Relaxed point defects in SiC (P63mc)

Each is one defect in a periodic cell, named by the atoms that it adds and removes. Nearby atoms may have rearranged, and its site needn't be the most stable one. Unless it was free, the lattice is the bulk crystal's, which may come from another functional.

Mg in place of one Si atom (C72MgSi71, charge +2), relaxed in r2SCAN:
144
Lattice="9.237 0 0 4.6185 7.9994 0 0 0 20.1366" pbc="T T T"
Si 4.609 2.661 0.014
Si 7.684 2.665 0.018
Si 10.77 2.663 0.021
Si 6.15 5.328 0.014
Si 9.227 5.338 0.022
Si 12.307 5.327 0.015
Si 7.697 7.988 0.022
Si 10.758 7.988 0.018
Si 13.848 7.988 0.018
C 6.159 0.001 1.901
C 1.539 2.667 1.907
C 4.617 2.666 1.897
C 7.696 2.667 1.903
C 3.078 5.332 1.897
C 6.156 5.332 1.896
C 9.236 5.335 1.906
C 4.618 7.998 1.903
C 7.699 7.998 1.905
Si 3.081 1.779 2.525
Si 6.156 1.78 2.522
Si 9.236 1.778 2.522
Si 4.619 4.445 2.522
Si 7.696 4.447 2.523
Si 10.778 4.447 2.525
Si 6.159 7.109 2.522
Si 9.238 7.112 2.526
Si 12.317 7.109 2.522
C 3.089 1.785 4.408
C 6.169 1.786 4.406
C 9.247 1.785 4.408
C 4.628 4.451 4.405
C 7.707 4.451 4.406
C 10.787 4.451 4.408
C 6.168 7.118 4.405
C 9.25 7.119 4.409
C 12.327 7.118 4.406
Si 1.549 0.896 5.035
Si 4.628 0.9 5.033
Si 7.707 0.896 5.034
Si 3.09 3.563 5.036
Si 6.167 3.564 5.034
Si 9.247 3.563 5.035
Si 4.629 6.228 5.034
Si 7.705 6.228 5.031
Si 10.789 6.228 5.033
C 1.559 0.904 6.926
C 4.639 0.906 6.922
C 7.718 0.903 6.926
C 3.1 3.57 6.926
C 6.177 3.57 6.924
C 9.257 3.569 6.926
C 4.639 6.235 6.924
C 7.716 6.235 6.919
C 10.799 6.235 6.922
Si 3.097 1.793 7.544
Si 6.176 1.793 7.543
Si 9.255 1.791 7.547
Si 4.637 4.457 7.548
Si 7.715 4.457 7.543
Si 10.796 4.456 7.544
Si 6.175 7.122 7.542
Si 9.256 7.123 7.53
Si 12.336 7.122 7.543
C 3.094 1.788 9.432
C 6.171 1.789 9.431
C 9.251 1.787 9.436
C 4.633 4.454 9.438
C 7.709 4.453 9.431
C 10.792 4.453 9.432
C 6.171 7.118 9.43
C 9.25 7.119 9.407
C 12.331 7.118 9.431
Si 3.094 0.004 10.035
Si 6.166 0.004 10.03
Si 9.248 5.345 10.037
Si 0.012 0.007 10.05
Si 1.552 2.674 10.056
Si 4.63 2.674 10.057
Si 7.709 2.674 10.052
Si 3.091 5.34 10.057
Si 6.17 5.341 10.058
C 1.545 2.669 11.95
C 7.698 2.67 11.949
C 9.238 5.352 11.918
C 4.622 7.996 11.947
C 7.716 7.988 11.917
C 10.756 7.986 11.916
C 4.621 2.67 11.953
C 3.084 5.332 11.953
C 6.161 5.334 11.954
Si 7.687 0.882 12.536
Si 1.553 0.885 12.553
Si 4.615 0.89 12.559
Si 3.079 3.554 12.58
Si 6.158 3.555 12.58
Si 9.241 3.567 12.558
Si 4.619 6.22 12.579
Si 7.7 6.222 12.571
Si 10.776 6.216 12.561
C 1.711 0.769 14.393
C 7.466 0.75 14.377
C 9.223 3.753 14.398
C 4.601 0.863 14.453
C 3.074 3.552 14.474
C 6.149 3.552 14.473
C 4.612 6.212 14.473
C 7.692 6.215 14.461
C 10.749 6.214 14.454
Si 3.067 1.791 15.129
Si 6.128 1.797 15.133
Mg 9.226 1.771 15.116
Si 4.609 4.436 15.116
Si 10.778 4.427 15.125
Si 7.686 4.451 15.115
Si 6.16 7.089 15.116
Si 9.218 7.095 15.12
Si 12.314 7.07 15.131
C 3.065 1.768 17.01
C 6.137 1.769 17.008
C 4.602 4.432 17.004
C 7.681 4.438 17.005
C 10.763 4.434 17.009
C 6.146 7.096 17.005
C 9.222 7.1 17.004
C 12.3 7.094 17.007
C 9.223 1.77 17.221
Si 4.602 0.875 17.642
Si 3.067 3.548 17.644
Si 6.143 3.552 17.64
Si 4.609 6.209 17.64
Si 7.686 6.214 17.641
Si 10.758 6.212 17.642
Si 1.536 0.869 17.656
Si 7.668 0.871 17.65
Si 9.219 3.561 17.656
C 4.609 0.881 19.522
C 7.683 0.879 19.543
C 3.068 3.548 19.523
C 6.147 3.549 19.519
C 4.608 6.213 19.519
C 7.688 6.215 19.522
C 10.765 6.216 19.522
C 1.538 0.876 19.552
C 9.226 3.559 19.553

Mg in place of one Si atom (C72MgSi71, charge -1, atomic moments summing to 0.6 μB), relaxed in r2SCAN:
144
Lattice="9.237 0 0 4.6185 7.9994 0 0 0 20.1366" pbc="T T T"
Si 4.614 2.664 -0.001
Si 7.694 2.661 0.006
Si 10.77 2.661 0.007
Si 3.076 5.327 0
Si 6.152 5.328 0
Si 9.232 5.329 0.005
Si 7.693 7.994 0.005
Si 10.771 7.994 0.004
Si 13.851 7.995 0.006
C -0.001 0 1.888
C 4.617 2.668 1.878
C 7.698 2.665 1.888
C 10.773 2.664 1.888
C 3.08 5.33 1.878
C 6.156 5.331 1.877
C 9.236 5.332 1.888
C 7.697 7.998 1.887
C 10.775 7.998 1.887
Si 3.083 1.782 2.511
Si 6.156 1.783 2.507
Si 9.238 1.778 2.528
Si 4.621 4.446 2.512
Si 7.695 4.447 2.513
Si 10.782 4.446 2.512
Si 6.159 7.107 2.512
Si 9.238 7.111 2.52
Si 12.319 7.107 2.508
C 3.089 1.789 4.381
C 6.154 1.789 4.382
C 9.244 1.784 4.418
C 4.623 4.448 4.397
C 10.79 4.448 4.382
C 7.696 4.451 4.383
C 6.163 7.106 4.383
C 9.242 7.114 4.406
C 12.322 7.102 4.381
Si 1.57 0.88 5.038
Si 4.622 0.9 5.031
Si 7.686 0.883 5.004
Si 3.085 3.561 5.029
Si 6.17 3.565 5.028
Si 9.244 3.59 5.044
Si 4.63 6.23 5.027
Si 7.701 6.225 5.042
Si 10.786 6.222 5.034
C 7.52 0.789 6.842
C 1.71 0.807 6.851
C 4.639 0.904 6.925
C 3.096 3.571 6.924
C 6.177 3.574 6.923
C 9.249 3.745 6.853
C 4.639 6.236 6.922
C 7.703 6.228 6.934
C 10.798 6.236 6.927
Si 3.081 1.786 7.547
Si 10.775 4.45 7.543
Si 4.631 4.455 7.547
Si 7.734 4.463 7.542
Si 6.19 7.131 7.544
Si 9.244 7.115 7.547
Si 6.162 1.808 7.566
Mg 9.266 1.801 7.553
Si 12.336 7.103 7.564
C 3.084 1.79 9.444
C 7.708 4.448 9.445
C 10.787 4.447 9.443
C 4.629 4.453 9.441
C 6.164 7.122 9.445
C 9.248 7.12 9.44
C 6.171 1.792 9.452
C 12.332 7.119 9.451
C 9.24 1.782 9.623
Si 3.081 0.008 10.061
Si 6.167 0.007 10.063
Si 9.248 0.026 10.095
Si 4.622 2.673 10.067
Si 7.725 2.666 10.095
Si 10.76 2.66 10.088
Si 3.084 5.336 10.066
Si 6.169 5.341 10.063
Si 9.244 5.333 10.06
C 3.082 0.003 11.959
C 6.162 0.003 11.959
C 1.556 2.677 11.988
C 4.621 2.672 11.964
C 7.684 2.679 11.993
C 3.085 5.333 11.963
C 6.158 5.334 11.962
C 9.241 5.334 11.958
C 4.622 7.982 11.993
Si 1.537 0.889 12.589
Si 4.618 0.89 12.58
Si 7.7 0.89 12.591
Si 3.081 3.556 12.595
Si 6.154 3.557 12.596
Si 9.236 3.552 12.589
Si 4.619 6.217 12.596
Si 7.696 6.22 12.579
Si 10.777 6.22 12.58
C 1.537 0.884 14.482
C 4.615 0.885 14.474
C 7.692 0.884 14.483
C 3.079 3.553 14.486
C 6.148 3.554 14.487
C 9.233 3.552 14.482
C 4.614 6.211 14.487
C 7.693 6.217 14.473
C 10.773 6.217 14.474
Si 3.072 1.771 15.107
Si 6.15 1.772 15.108
Si 9.23 1.77 15.108
Si 4.611 4.437 15.118
Si 7.689 4.437 15.107
Si 10.77 4.437 15.107
Si 6.15 7.102 15.107
Si 9.23 7.103 15.102
Si 12.31 7.102 15.108
C 3.068 1.766 17.001
C 6.146 1.766 17.002
C 9.225 1.766 17.003
C 4.606 4.433 17.008
C 7.686 4.434 17.001
C 10.765 4.434 17.001
C 6.147 7.099 17.001
C 9.225 7.099 16.998
C 12.304 7.099 17.001
Si 1.531 0.879 17.626
Si 4.609 0.879 17.625
Si 7.688 0.88 17.626
Si 3.069 3.546 17.626
Si 6.149 3.546 17.626
Si 9.228 3.547 17.626
Si 4.61 6.214 17.626
Si 7.689 6.213 17.625
Si 10.767 6.213 17.625
C 1.532 0.882 19.512
C 4.611 0.881 19.51
C 7.69 0.882 19.512
C 3.069 3.547 19.509
C 6.153 3.547 19.509
C 9.23 3.548 19.512
C 4.611 6.217 19.508
C 7.691 6.214 19.51
C 10.769 6.214 19.51

Mg in place of one Si atom (C72MgSi71, charge +1, atomic moments summing to 0.6 μB), loosely relaxed in r2SCAN:
144
Lattice="9.237 0 0 4.6185 7.9994 0 0 0 20.1366" pbc="T T T"
C 9.235 0 1.889
C 4.616 2.667 1.879
C 7.697 2.664 1.889
C 10.773 2.664 1.888
C 3.079 5.33 1.878
C 6.154 5.331 1.879
C 9.235 5.331 1.885
C 7.695 7.997 1.885
C 10.774 7.997 1.884
Si 3.082 1.78 2.497
Si 6.155 1.78 2.497
Si 9.237 1.779 2.512
Si 4.619 4.445 2.502
Si 7.694 4.447 2.499
Si 10.78 4.446 2.497
Si 6.159 7.107 2.499
Si 9.237 7.111 2.504
Si 12.317 7.107 2.497
C 3.087 1.785 4.386
C 6.151 1.785 4.384
C 9.237 1.78 4.437
C 4.62 4.445 4.398
C 10.788 4.449 4.385
C 7.689 4.451 4.385
C 6.158 7.103 4.386
C 9.238 7.112 4.4
C 12.319 7.1 4.384
Si 1.567 0.873 5.011
Si 4.62 0.892 5.018
Si 7.669 0.873 5.011
Si 3.085 3.56 5.024
Si 6.162 3.56 5.021
Si 9.235 3.595 5.017
Si 4.623 6.224 5.021
Si 7.699 6.226 5.025
Si 10.778 6.224 5.018
C 1.741 0.785 6.86
C 7.516 0.779 6.861
C 4.622 0.888 6.919
C 3.098 3.566 6.929
C 6.173 3.562 6.925
C 9.251 3.785 6.86
C 4.63 6.228 6.925
C 7.704 6.232 6.927
C 10.778 6.227 6.918
Mg 9.26 1.799 7.531
Si 3.102 1.809 7.579
Si 6.155 1.803 7.577
Si 10.811 4.446 7.576
Si 4.634 4.452 7.56
Si 7.703 4.471 7.563
Si 6.177 7.095 7.566
Si 9.24 7.112 7.562
Si 12.338 7.092 7.577
C 4.63 4.45 9.448
C 7.706 4.453 9.45
C 9.248 7.116 9.445
C 3.093 1.787 9.456
C 6.166 1.786 9.453
C 10.791 4.452 9.455
C 6.17 7.113 9.45
C 12.326 7.111 9.453
C 9.249 1.783 9.688
Si 3.088 0.002 10.083
Si 6.164 0.003 10.082
Si 1.572 2.684 10.109
Si 4.628 2.676 10.09
Si 7.683 2.687 10.103
Si 3.092 5.334 10.09
Si 6.164 5.335 10.086
Si 9.244 5.338 10.083
Si 4.63 7.974 10.102
C 3.085 0.003 11.965
C 6.163 0.002 11.963
C 1.552 2.674 11.995
C 4.624 2.671 11.97
C 7.696 2.674 11.992
C 3.086 5.334 11.97
C 6.163 5.335 11.968
C 9.243 5.336 11.965
C 4.624 7.994 11.992
Si 1.546 0.886 12.603
Si 4.621 0.889 12.596
Si 7.696 0.887 12.603
Si 3.09 3.56 12.609
Si 6.152 3.561 12.607
Si 9.239 3.561 12.605
Si 4.622 6.211 12.606
Si 7.7 6.222 12.597
Si 10.779 6.222 12.597
C 1.539 0.886 14.483
C 4.618 0.887 14.477
C 7.696 0.887 14.483
C 3.079 3.554 14.487
C 6.156 3.555 14.486
C 9.236 3.555 14.483
C 4.618 6.219 14.485
C 7.697 6.22 14.477
C 10.776 6.22 14.477
Si 3.077 1.773 15.113
Si 6.153 1.773 15.114
Si 9.233 1.774 15.112
Si 4.615 4.44 15.118
Si 7.694 4.442 15.114
Si 10.773 4.441 15.114
Si 6.156 7.105 15.113
Si 9.234 7.106 15.111
Si 12.312 7.106 15.113
C 3.071 1.77 17.001
C 6.15 1.77 17.001
C 9.229 1.77 17.001
C 4.61 4.437 17.006
C 7.689 4.437 17.002
C 10.768 4.437 17.001
C 6.15 7.103 17.001
C 9.229 7.103 16.999
C 12.308 7.103 17.001
Si 1.534 0.883 17.624
Si 4.613 0.882 17.624
Si 7.691 0.883 17.624
Si 3.071 3.549 17.625
Si 6.153 3.549 17.625
Si 9.231 3.55 17.624
Si 4.613 6.218 17.624
Si 7.692 6.216 17.623
Si 10.77 6.216 17.624
C 1.534 0.884 19.51
C 4.613 0.883 19.509
C 7.692 0.884 19.51
C 3.072 3.549 19.509
C 6.154 3.55 19.51
C 9.232 3.55 19.51
C 4.613 6.219 19.51
C 7.693 6.217 19.509
C 10.771 6.217 19.509
Si 9.234 -0.001 20.132
Si 4.615 2.664 20.128
Si 7.696 2.663 20.132
Si 10.771 2.662 20.132
Si 3.076 5.329 20.128
Si 6.155 5.33 20.128
Si 9.234 5.331 20.131
Si 7.695 7.996 20.131
Si 10.773 7.996 20.131

Mg in place of one Si atom (C72MgSi71), loosely relaxed in r2SCAN:
144
Lattice="9.237 0 0 4.6185 7.9994 0 0 0 20.1366" pbc="T T T"
Si 9.229 5.326 0
Si 7.689 7.994 0.001
Si 10.771 7.993 -0.001
C 1.765 2.799 1.798
C 7.537 2.757 1.8
C 4.615 7.833 1.807
C 4.629 2.679 1.875
C 3.092 5.339 1.878
C 6.159 5.334 1.885
C 9.234 5.331 1.891
C 7.693 7.994 1.892
C 10.769 7.99 1.889
Si 3.098 1.75 2.547
Si 6.173 1.757 2.531
Mg 9.234 1.772 2.548
Si 7.679 4.442 2.516
Si 4.629 4.455 2.526
Si 10.772 4.476 2.545
Si 6.135 7.101 2.511
Si 9.233 7.109 2.527
Si 12.32 7.129 2.522
C 3.087 1.78 4.418
C 6.169 1.778 4.412
C 4.626 4.449 4.408
C 7.706 4.445 4.408
C 10.782 4.452 4.418
C 6.16 7.12 4.405
C 9.241 7.115 4.411
C 12.322 7.122 4.408
C 9.254 1.791 4.6
Si 3.089 3.564 5.047
Si 6.172 3.56 5.044
Si 4.627 6.234 5.042
Si 7.699 6.227 5.041
Si 10.789 6.235 5.048
Si 1.536 0.899 5.074
Si 4.632 0.895 5.05
Si 7.728 0.906 5.067
Si 9.244 3.552 5.075
C 4.633 0.9 6.94
C 3.09 3.565 6.94
C 6.172 3.565 6.939
C 4.631 6.234 6.937
C 7.708 6.232 6.935
C 10.791 6.234 6.938
C 1.571 0.889 6.966
C 7.698 0.892 6.96
C 9.25 3.589 6.968
Si 3.093 1.783 7.571
Si 6.168 1.783 7.569
Si 9.25 1.788 7.551
Si 4.628 4.453 7.561
Si 7.708 4.457 7.569
Si 10.786 4.458 7.571
Si 6.171 7.118 7.569
Si 9.246 7.118 7.559
Si 12.324 7.12 7.568
C 9.245 1.784 9.447
C 4.626 4.45 9.45
C 9.243 7.117 9.447
C 3.09 1.786 9.456
C 6.162 1.786 9.454
C 7.701 4.452 9.454
C 10.788 4.452 9.456
C 6.165 7.112 9.454
C 12.323 7.114 9.453
Si 0.005 0.005 10.07
Si 3.083 0.003 10.073
Si 6.163 0.004 10.073
Si 1.543 2.67 10.071
Si 4.624 2.671 10.077
Si 7.704 2.67 10.071
Si 3.085 5.337 10.077
Si 6.161 5.336 10.077
Si 9.241 5.336 10.073
C 0 0.001 11.958
C 3.079 0 11.961
C 6.158 0 11.96
C 1.54 2.667 11.959
C 4.619 2.668 11.963
C 7.698 2.666 11.958
C 3.081 5.333 11.963
C 6.157 5.332 11.963
C 9.237 5.333 11.96
Si 1.536 0.887 12.58
Si 4.616 0.886 12.582
Si 7.696 0.887 12.58
Si 3.075 3.552 12.582
Si 6.157 3.552 12.581
Si 9.234 3.552 12.58
Si 4.616 6.221 12.581
Si 7.694 6.219 12.581
Si 10.774 6.219 12.581
C 1.533 0.883 14.468
C 4.612 0.882 14.469
C 7.691 0.883 14.467
C 3.071 3.549 14.467
C 6.154 3.548 14.465
C 9.231 3.549 14.467
C 4.613 6.219 14.465
C 7.691 6.216 14.468
C 10.769 6.216 14.468
Si 3.07 1.768 15.095
Si 6.149 1.768 15.095
Si 9.228 1.769 15.096
Si 4.611 4.437 15.082
Si 7.69 4.437 15.094
Si 10.766 4.437 15.094
Si 6.15 7.103 15.095
Si 9.227 7.102 15.098
Si 12.306 7.103 15.095
C 3.066 1.764 16.988
C 6.143 1.764 16.987
C 9.223 1.764 16.991
C 4.606 4.432 16.962
C 7.685 4.433 16.987
C 10.762 4.432 16.987
C 6.146 7.099 16.988
C 9.223 7.098 16.994
C 12.301 7.098 16.987
Si 1.528 0.878 17.613
Si 4.608 0.879 17.615
Si 7.685 0.877 17.614
Si 3.075 3.549 17.589
Si 6.141 3.549 17.593
Si 9.226 3.545 17.61
Si 4.608 6.204 17.595
Si 7.686 6.211 17.616
Si 10.766 6.212 17.614
C 1.53 0.878 19.504
C 4.608 0.878 19.507
C 7.685 0.877 19.498
C 9.227 3.548 19.502
C 3.092 3.561 19.471
C 6.135 3.556 19.467
C 4.61 6.2 19.467
C 7.686 6.213 19.509
C 10.766 6.212 19.506
Si 1.546 2.666 20.097
Si 4.617 2.66 20.117
Si 7.671 2.661 20.113
Si 6.143 5.324 20.131
Si 12.315 5.333 20.121
Si 4.603 7.973 20.125

Mg in place of one Si atom (C152MgSi151, charge -2), relaxed in r2SCAN:
304
Lattice="10.7765 7.9994 0 -1.5395 13.3324 0 3.079 0 20.1366" pbc="T T T"
Si 0.002 0.002 0.005
Si 1.541 2.668 0.005
Si 0.002 5.335 0.003
Si 3.083 5.336 0.002
Si 6.161 5.336 0.003
Si 1.541 8 0.004
Si 4.621 8.002 0.004
Si 7.7 8.001 0.003
Si 0.001 10.665 0.001
Si 3.079 10.668 0.004
Si 6.157 10.669 0.001
Si 9.24 10.667 0.005
Si 1.541 13.334 0.003
Si 4.618 13.335 0.003
Si 7.697 13.335 0.001
Si 3.082 16.002 0.002
Si 6.16 16 0.002
Si 9.239 15.998 0.003
Si 7.7 18.665 0.001
C 1.541 2.668 1.885
C 0.002 5.335 1.884
C 3.085 5.337 1.881
C 6.162 5.337 1.887
C 1.542 8 1.887
C 4.622 8.003 1.887
C 7.7 8.002 1.884
C 10.778 8.002 1.885
C 0.001 10.663 1.881
C 3.079 10.668 1.887
C 6.156 10.67 1.881
C 9.24 10.667 1.885
C 1.541 13.335 1.884
C 4.618 13.335 1.887
C 7.695 13.336 1.881
C 3.084 16.003 1.882
C 6.16 16.001 1.885
C 9.24 15.998 1.887
C 7.7 18.663 1.881
Si 1.546 4.447 2.516
Si 4.623 4.448 2.519
Si 0.003 7.109 2.522
Si 3.083 7.113 2.52
Si 6.163 7.115 2.521
Si 9.241 7.109 2.516
Si 1.54 9.778 2.52
Si 4.62 9.782 2.519
Si 7.697 9.783 2.516
Si 10.779 9.779 2.54
Si 0 12.442 2.516
Si 3.077 12.448 2.521
Si 6.158 12.447 2.518
Si 9.235 12.446 2.516
Si 1.544 15.116 2.516
Si 4.621 15.113 2.519
Si 7.699 15.111 2.518
Si 6.161 17.779 2.518
Si 9.239 17.777 2.519
C 4.624 4.448 4.401
C 1.552 4.452 4.384
C 0.004 7.11 4.404
C 3.085 7.115 4.4
C 6.162 7.116 4.404
C 9.239 7.102 4.384
C 1.541 9.776 4.401
C 4.618 9.782 4.4
C 7.69 9.786 4.384
C 10.778 9.78 4.418
C 0.001 12.435 4.384
C 3.078 12.447 4.404
C 6.157 12.448 4.4
C 9.229 12.452 4.384
C 1.551 15.118 4.384
C 4.623 15.112 4.4
C 7.699 15.115 4.399
C 6.159 17.778 4.399
C 9.238 17.776 4.4
Si 3.078 3.556 5.034
Si 1.547 6.221 5.043
Si 4.624 6.225 5.038
Si 7.704 6.225 5.042
Si 0.001 8.889 5.038
Si 3.081 8.891 5.038
Si 6.161 8.897 5.043
Si 1.537 11.556 5.043
Si 4.62 11.56 5.038
Si 7.704 11.556 5.034
Si 3.08 14.228 5.043
Si 6.163 14.225 5.037
Si 9.238 14.221 5.042
Si 4.621 16.889 5.037
Si 7.698 16.892 5.037
Si 9.239 19.562 5.034
Si 1.563 0.879 5.052
Si 9.218 8.879 5.052
Si 10.779 11.583 5.052
C 1.712 0.793 6.856
C 3.081 3.556 6.924
C 4.622 6.22 6.929
C 7.682 6.192 6.931
C 1.566 6.256 6.932
C 9.069 8.794 6.856
C 3.081 8.892 6.929
C 6.122 8.896 6.932
C 1.557 11.522 6.932
C 4.624 11.561 6.929
C 7.702 11.557 6.924
C 10.779 11.755 6.856
C 3.119 14.225 6.932
C 6.173 14.226 6.928
C 9.22 14.256 6.932
C 4.617 16.88 6.929
C 7.692 16.9 6.929
C 10.774 16.892 6.929
C 9.239 19.559 6.923
Si 3.083 1.757 7.535
Si 4.613 4.438 7.548
Si 1.524 4.459 7.535
Si 6.161 7.114 7.547
Si 9.219 7.124 7.535
Si 7.699 9.758 7.535
Mg 10.779 9.781 7.52
Si 3.08 12.446 7.548
Si 6.171 12.443 7.548
Si 0.021 12.456 7.535
Si 9.258 12.459 7.535
Si 10.78 15.112 7.548
Si 9.236 17.79 7.548
Si 3.091 7.121 7.552
Si 1.544 9.768 7.553
Si 4.61 9.784 7.552
Si 4.633 15.106 7.553
Si 7.699 15.127 7.553
Si 6.148 17.772 7.553
C 3.081 1.781 9.44
C 1.543 4.445 9.44
C 4.621 4.445 9.441
C 3.086 7.113 9.444
C 6.161 7.114 9.441
C 9.24 7.113 9.44
C 1.54 9.775 9.445
C 4.618 9.783 9.445
C 7.7 9.781 9.44
C 3.08 12.446 9.442
C 6.161 12.446 9.441
C 9.239 12.445 9.44
C 4.624 15.112 9.445
C 7.698 15.115 9.445
C 10.779 15.112 9.442
C 6.159 17.776 9.445
C 9.238 17.78 9.441
C 10.777 20.445 9.44
C 10.779 9.779 9.614
Si 1.52 2.656 10.077
Si 4.613 2.664 10.062
Si 3.075 5.329 10.061
Si 6.159 5.335 10.062
Si 1.542 7.999 10.064
Si 4.623 8.003 10.064
Si 7.707 8.006 10.058
Si 10.778 8.027 10.077
Si 3.079 10.669 10.064
Si 6.168 10.665 10.061
Si 9.26 10.656 10.077
Si 1.533 13.339 10.058
Si 4.621 13.333 10.063
Si 7.707 13.33 10.061
Si 10.779 13.325 10.058
Si 6.16 16.001 10.069
Si 9.24 16.002 10.063
Si 7.7 18.676 10.061
Si 10.776 18.676 10.061
C 1.559 2.678 11.985
C 4.623 2.669 11.959
C 3.084 5.335 11.959
C 6.16 5.336 11.958
C 1.542 7.999 11.958
C 4.622 8.003 11.958
C 7.701 8.002 11.958
C 10.778 7.981 11.984
C 3.078 10.668 11.958
C 6.157 10.67 11.959
C 9.221 10.678 11.985
C 1.54 13.335 11.958
C 4.619 13.334 11.958
C 7.697 13.335 11.959
C 10.779 13.332 11.958
C 6.16 16.001 11.961
C 9.24 16 11.958
C 7.699 18.664 11.959
C 10.778 18.664 11.959
Si 3.084 3.558 12.591
Si 6.159 3.557 12.58
Si 1.541 6.219 12.578
Si 4.62 6.224 12.579
Si 7.701 6.226 12.578
Si 3.08 8.89 12.579
Si 6.163 8.891 12.579
Si 9.243 8.892 12.583
Si 12.313 8.892 12.583
Si 1.538 11.558 12.579
Si 4.619 11.556 12.579
Si 7.695 11.558 12.591
Si 10.778 11.551 12.583
Si 3.078 14.223 12.578
Si 6.159 14.222 12.58
Si 9.239 14.22 12.578
Si 7.7 16.889 12.58
Si 10.779 16.888 12.579
Si 9.238 19.551 12.591
C 3.087 3.56 14.483
C 6.16 3.557 14.473
C 1.541 6.222 14.472
C 4.621 6.224 14.472
C 7.7 6.223 14.472
C 3.08 8.889 14.471
C 6.16 8.89 14.472
C 9.237 8.889 14.478
C 12.318 8.889 14.478
C 1.54 11.556 14.472
C 4.618 11.556 14.472
C 7.692 11.559 14.482
C 10.778 11.557 14.478
C 3.08 14.223 14.472
C 6.158 14.222 14.472
C 9.238 14.222 14.471
C 7.7 16.888 14.472
C 10.778 16.887 14.472
C 9.238 19.548 14.482
Si 3.08 1.779 15.104
Si 4.622 4.447 15.106
Si 7.7 4.445 15.101
Si 3.08 7.111 15.1
Si 6.16 7.113 15.101
Si 9.239 7.111 15.104
Si 1.54 9.778 15.101
Si 4.62 9.778 15.101
Si 7.699 9.779 15.104
Si 10.778 9.778 15.104
Si 3.079 12.445 15.101
Si 6.156 12.446 15.106
Si 9.237 12.444 15.104
Si 12.318 12.443 15.104
Si 4.619 15.111 15.101
Si 7.698 15.11 15.101
Si 10.778 15.109 15.1
Si 9.239 17.774 15.105
Si 10.776 20.443 15.104
C 3.081 1.779 16.999
C 4.622 4.446 16.999
C 7.7 4.445 16.996
C 3.08 7.11 16.995
C 6.16 7.112 16.996
C 9.239 7.111 16.998
C 1.541 9.777 16.995
C 4.62 9.778 16.996
C 7.698 9.778 16.999
C 10.778 9.778 16.999
C 3.079 12.444 16.996
C 6.156 12.446 16.999
C 9.237 12.445 16.998
C 12.318 12.444 16.999
C 4.619 15.112 16.996
C 7.698 15.111 16.995
C 10.777 15.109 16.995
C 9.239 17.775 16.999
C 10.778 20.443 16.998
Si 3.081 3.557 17.624
Si 6.16 3.557 17.624
Si 4.621 6.224 17.623
Si 7.7 6.223 17.622
Si 10.778 6.222 17.623
Si 3.08 8.888 17.621
Si 6.16 8.89 17.624
Si 9.238 8.89 17.623
Si 12.317 8.889 17.624
Si 1.541 11.555 17.623
Si 4.618 11.556 17.623
Si 7.697 11.557 17.623
Si 10.778 11.556 17.624
Si 3.08 14.222 17.623
Si 6.158 14.223 17.623
Si 9.237 14.222 17.622
Si 12.317 14.222 17.622
Si 7.699 16.889 17.622
Si 10.779 16.887 17.622
C 3.081 3.557 19.508
C 6.16 3.557 19.508
C 4.621 6.223 19.508
C 7.701 6.224 19.507
C 10.779 6.222 19.508
C 3.081 8.887 19.506
C 6.159 8.89 19.51
C 9.238 8.89 19.508
C 12.318 8.889 19.508
C 4.619 11.556 19.508
C 7.696 11.557 19.508
C 10.777 11.556 19.508
C 3.081 14.222 19.508
C 6.159 14.224 19.507
C 9.236 14.223 19.507
C 12.317 14.222 19.507
C 7.7 16.89 19.507
C 10.779 16.887 19.507
C 12.318 19.555 19.507
